Relaxed surfaces of HfZrO4 (P21)

Miller indices refer to the conventional cell with roughly a = 5.1 Å, b = 5.1 Å, c = 5.3 Å, beta = 90.0°. A slab's termination, or an adsorbate's site, needn't be the most stable one. Unless it was free, the lattice is the bulk crystal's, which may come from another functional.

A (111) slab (16 Hf, 64 O and 16 Zr atoms), relaxed in r2SCAN with the first 40 atoms held:
96
Lattice="7.2995 0 0 0.3043 12.5019 0 0 0 26.8443" pbc="T T F"
O 6.592 2.794 11.544
Zr 1.268 3.669 11.525
O 3.094 9.045 11.544
Zr 5.07 9.92 11.525
Hf 4.797 3.744 11.619
Hf 1.3 9.995 11.619
Hf 6.913 0.68 11.704
Hf 3.415 6.931 11.704
Zr 3.143 0.745 11.805
Zr 6.945 6.996 11.805
O 5.112 5.741 12.226
O 1.615 11.992 12.226
O 5.118 0.447 12.628
O 3.1 2.869 12.579
O 1.621 6.698 12.628
O 6.902 9.12 12.579
O 0.713 4.171 13.422
O 4.515 10.422 13.422
O 0.2 1.233 13.684
O 4.001 7.484 13.684
O 5.251 3.765 13.824
O 1.753 10.016 13.824
O 2.961 0.722 13.94
O 6.763 6.973 13.94
O 3.094 4.919 14.505
Zr 5.07 5.795 14.486
O 6.896 11.17 14.505
Zr 1.572 12.046 14.486
Hf 1.3 5.869 14.58
Hf 5.102 12.12 14.58
Hf 3.415 2.805 14.665
Hf 7.217 9.056 14.665
Zr 6.945 2.87 14.766
Zr 3.447 9.121 14.766
O 5.112 1.616 15.187
O 1.615 7.867 15.187
O 6.902 4.994 15.54
O 3.404 11.245 15.54
O 1.621 2.572 15.59
O 5.422 8.823 15.59
O 0.77 12.372 7.653
O 3.654 3.323 7.773
O 3.244 9.068 7.874
O 6.576 2.852 8.002
O 5.813 6.418 8.034
O 5.199 12.186 7.967
O 7.069 9.075 8.06
O 1.334 6.098 8.163
Zr 4.691 1.759 8.546
O 2.737 0.75 8.592
Zr 1.495 8.133 8.605
Hf 0.833 1.582 8.712
Hf 4.956 8.083 8.688
Zr 6.93 11.178 8.737
Hf 6.838 4.831 8.764
Hf 3.464 11.221 8.771
Zr 3.025 4.861 8.878
O 1.373 3.646 9.242
O 5.073 10.031 9.338
O 3.379 6.99 9.494
O 1.64 10.51 9.546
O 6.542 0.783 9.668
O 5.048 4.459 9.692
O 4.202 2.018 10.47
O 0.838 8.132 10.497
O 7.383 5.327 10.693
O 3.88 11.591 10.734
O 5.351 7.943 10.782
O 1.428 1.642 10.852
O 6.806 11.09 10.944
O 2.907 4.906 10.996
O 0.704 0.091 16.327
O 4.573 6.395 16.319
O 4.095 3.504 16.48
O 0.525 9.632 16.602
O 1.747 5.827 16.751
O 5.487 12.115 16.793
O 6.742 2.91 16.904
O 3.281 9.108 16.865
Zr 1.696 7.803 17.353
Hf 1.211 1.787 17.57
Zr 5.003 1.785 17.567
Hf 7.281 4.911 17.557
Hf 5.067 7.957 17.556
Hf 3.702 11.137 17.574
O 3.051 0.802 17.721
Zr 7.314 11.295 17.686
O 7.072 7.251 17.823
Zr 3.712 4.756 17.983
O 1.497 3.723 18.326
O 5.327 9.988 18.286
O 6.884 0.864 18.472
O 5.578 5.237 18.493
O 3.34 7.124 18.481
O 1.878 11.02 18.464
O 4.282 3.004 18.901

A (102) slab (10 Hf, 40 O and 10 Zr atoms), relaxed in r2SCAN:
60
Lattice="5.0784 0 0 0 11.3957 0 0 0 25.9243" pbc="T T F"
O 1.183 4.423 7.385
O 0.895 10.261 7.379
Hf 0.146 5.941 8.048
O 1.362 7.539 8.144
Zr 2.061 0.223 8.179
O 3.958 7.66 8.332
O 0.922 1.842 8.351
O 3.44 1.894 8.491
Hf 2.258 3.509 8.806
O 3.492 5.173 8.774
Zr 0.117 9.179 8.879
O 3.455 10.448 9.086
O 0.937 5.673 9.848
Zr 2.637 7.068 9.761
O 0.981 11.115 9.901
Hf 4.861 1.584 10.054
O 1.136 3.177 10.483
O 1.338 8.565 10.55
O 3.7 3.243 10.754
O 3.883 8.614 10.801
O 3.238 0.776 11.147
Hf 2.608 10.242 11.1
O 3.31 5.949 11.426
Zr 5.016 4.76 11.452
O 0.638 1.369 12.107
Zr 2.444 2.47 12.243
O 0.771 6.492 12.456
Hf 0.011 8.361 12.488
O 1.251 10.053 12.69
O 3.788 10.157 12.939
O 1.249 4.069 12.985
O 3.79 4.173 13.235
Hf 2.55 5.864 13.436
O 3.31 7.734 13.468
Zr 4.983 0.359 13.681
O 3.177 1.46 13.817
O 0.771 8.277 14.499
Zr 2.477 9.466 14.472
O 0.699 2.054 14.778
Hf 0.069 3.984 14.825
O 1.344 5.612 15.123
O 1.161 10.982 15.17
O 3.878 5.661 15.374
O 3.676 11.049 15.441
Hf 2.322 1.246 15.87
O 3.52 3.111 16.024
O 3.476 8.552 16.076
Zr 0.098 7.158 16.163
O 0.916 3.777 16.838
Zr 2.657 5.047 17.045
Hf 4.797 10.716 17.118
O 0.952 9.052 17.15
O 0.901 0.936 17.433
O 3.461 0.988 17.573
O 1.418 6.565 17.592
Zr 4.6 2.606 17.745
O 3.901 6.686 17.781
Hf 2.685 8.285 17.876
O 3.434 3.965 18.545
O 3.722 9.802 18.539

A (111) slab (8 Hf, 32 O and 8 Zr atoms), relaxed in r2SCAN with the first 21 atoms held:
48
Lattice="7.1629 0 0 3.5643 6.3701 0 0 0 26.0506" pbc="T T F"
O 2.584 2.791 10.723
O 6.439 2.065 10.863
O 4.378 4.952 10.978
O 4.379 0.747 11.544
Zr 4.58 2.898 11.525
Hf 6.238 6.015 11.619
Hf 9.945 6.364 11.704
Zr 8.048 3.106 11.805
O 1.085 0.895 12.226
O 6.173 4.106 12.579
O 9.272 4.685 12.628
O 3.872 2.659 13.422
O 6.184 0.776 13.684
O 2.877 0.051 13.824
O 7.979 2.937 13.94
Zr 1.017 0.883 14.486
O 4.381 5.102 14.505
Hf 2.676 4 14.58
Hf 6.383 4.35 14.665
Zr 4.485 1.092 14.766
O 8.249 5.25 15.187
O 0.248 0.331 7.604
O 6.181 4.688 7.83
O 4.329 0.736 7.995
O 2.723 4.077 7.998
O 7.912 2.714 8.645
Zr 8.005 4.905 8.555
Hf 6.198 1.516 8.684
Zr 4.431 5.171 8.677
Hf 2.787 2.076 8.764
O 4.636 2.895 9.328
O 2.181 0.325 9.749
O 9.667 6.129 9.721
O 7.483 4.659 10.55
O 2.574 2.083 15.628
O 5.731 2.665 15.703
O 7.465 0.698 16.442
O 2.878 4.351 16.808
O 6.208 5.076 16.767
O 4.377 0.904 16.924
Zr 8.273 5.239 17.354
Hf 6.16 2.006 17.578
Hf 2.809 2.274 17.624
Zr 4.483 5.612 17.733
O 7.936 3.182 17.933
O 4.575 3.112 18.37
O 6.146 0.014 18.501
O 2.039 0.67 18.581

A (11-1) slab (16 Hf, 64 O and 16 Zr atoms), relaxed in r2SCAN with the first 40 atoms held:
96
Lattice="7.2958 0 0 -0.3045 12.504 0 0 0 26.8482" pbc="T T F"
O 6.383 1.679 11.523
Hf 4.43 2.546 11.522
O 2.583 7.931 11.523
Hf 0.63 8.798 11.522
Zr 0.896 2.615 11.627
Zr 4.392 8.867 11.627
Zr 2.295 5.806 11.718
Zr 5.791 12.058 11.718
Hf 6.057 5.883 11.816
Hf 2.257 12.135 11.816
O 0.583 4.632 12.249
O 4.079 10.884 12.249
O 2.608 1.736 12.569
O 4.104 5.606 12.638
O 6.104 7.988 12.569
O 0.303 11.858 12.638
O 4.97 3.016 13.424
O 1.169 9.268 13.424
O 5.517 0.106 13.726
O 1.717 6.358 13.726
O 0.431 2.646 13.839
O 3.927 8.898 13.839
O 6.256 5.847 13.944
O 2.455 12.099 13.944
O 2.583 3.806 14.485
Hf 0.63 4.673 14.485
O 6.079 10.058 14.485
Hf 4.125 10.925 14.485
Zr 4.392 4.742 14.589
Zr 0.592 10.994 14.589
Zr 2.295 1.681 14.68
Zr 5.791 7.933 14.68
Hf 6.057 1.758 14.778
Hf 2.257 8.01 14.778
O 0.583 0.507 15.211
O 4.079 6.759 15.211
O 6.104 3.863 15.531
O 2.304 10.115 15.531
O 4.104 1.481 15.6
O 0.303 7.733 15.6
O 4.873 11.209 7.671
O 2.05 2.197 7.819
O 2.492 7.942 7.892
O 6.461 1.708 8.025
O 7.146 5.32 8.014
O 0.466 11.068 7.974
O 5.885 7.984 8.068
O 4.34 4.98 8.162
Hf 1.01 0.625 8.559
Hf 4.202 6.99 8.618
O 2.616 12.147 8.582
Zr 4.856 0.435 8.689
Zr 0.744 6.96 8.675
Zr 6.172 3.704 8.778
Hf 6.067 10.041 8.768
Zr 2.247 10.107 8.762
Hf 2.699 3.738 8.905
O 4.337 2.538 9.261
O 0.617 8.917 9.332
O 2.318 5.845 9.479
O 4.082 9.409 9.573
O 0.684 3.388 9.702
O 6.141 12.135 9.663
O 1.473 0.868 10.475
O 4.849 6.974 10.494
O 5.62 4.203 10.735
O 0.336 6.828 10.797
O 1.816 10.471 10.76
O 4.245 0.523 10.864
O 2.819 3.779 11.003
O 6.217 9.957 10.951
O 1.136 5.284 16.306
O 4.691 11.451 16.333
O 1.608 2.407 16.486
O 5.175 8.515 16.635
O 3.941 4.7 16.751
O 0.196 11.003 16.792
O 6.275 1.792 16.912
O 2.431 7.977 16.886
Hf 3.998 6.676 17.331
Hf 0.693 0.68 17.549
Zr 4.498 0.661 17.598
Zr 5.738 3.82 17.583
Zr 0.646 6.782 17.601
Zr 2.006 10.016 17.602
Hf 5.7 10.182 17.665
O 2.311 12.228 17.691
O 5.885 6.135 17.835
Hf 2.023 3.627 17.987
O 4.187 2.628 18.344
O 0.346 8.887 18.298
O 0.167 4.219 18.482
O 2.409 5.966 18.492
O 3.834 9.959 18.484
O 5.857 12.255 18.469
O 1.397 1.926 18.892

A (10-2) slab (10 Hf, 40 O and 10 Zr atoms), relaxed in r2SCAN:
60
Lattice="5.0784 0 0 0 11.391 0 0 0 25.8936" pbc="T T F"
O 3.694 8.189 7.332
O 3.487 2.373 7.383
Zr 2.671 6.643 7.987
O 3.895 5.061 8.132
Hf 4.603 1.008 8.206
O 1.41 4.901 8.327
O 3.435 10.792 8.325
O 0.866 10.711 8.458
O 0.92 7.385 8.73
Zr 4.766 9.081 8.776
Hf 2.67 3.426 8.877
O 0.993 2.103 9.073
Hf 0.1 5.552 9.731
O 3.486 6.965 9.817
O 3.553 1.524 9.883
Zr 2.298 11.039 10.021
O 3.892 4.065 10.522
O 3.655 9.451 10.476
O 1.146 9.348 10.736
O 1.358 3.994 10.772
O 0.669 0.424 11.137
Zr 0.087 2.377 11.106
O 0.802 6.633 11.379
Hf 2.479 7.863 11.423
O 3.186 11.273 12.108
Hf 4.964 10.155 12.206
O 3.3 6.152 12.435
Zr 2.565 4.266 12.478
O 3.807 2.582 12.706
O 3.803 8.562 12.94
O 1.264 2.443 12.954
O 1.267 8.422 13.188
Zr 0.026 6.738 13.415
O 0.761 4.852 13.459
Hf 2.425 0.849 13.687
O 0.647 11.122 13.785
Hf 5.018 3.142 14.471
O 3.341 4.372 14.514
Zr 2.626 8.627 14.788
O 3.209 10.58 14.756
O 3.897 7.01 15.121
O 3.685 1.657 15.158
O 1.116 1.554 15.418
O 1.353 6.94 15.371
Zr 4.837 11.356 15.872
O 1.014 9.481 16.011
O 0.946 4.039 16.076
Hf 2.639 5.453 16.163
O 3.532 8.901 16.821
Hf 0.131 7.579 17.017
Zr 2.227 1.923 17.117
O 3.459 3.619 17.164
O 3.405 0.294 17.436
O 0.896 0.213 17.569
O 3.949 6.103 17.567
Hf 2.064 9.997 17.688
O 1.356 5.943 17.762
Zr 0.132 4.362 17.906
O 0.948 8.631 18.511
O 1.155 2.816 18.562
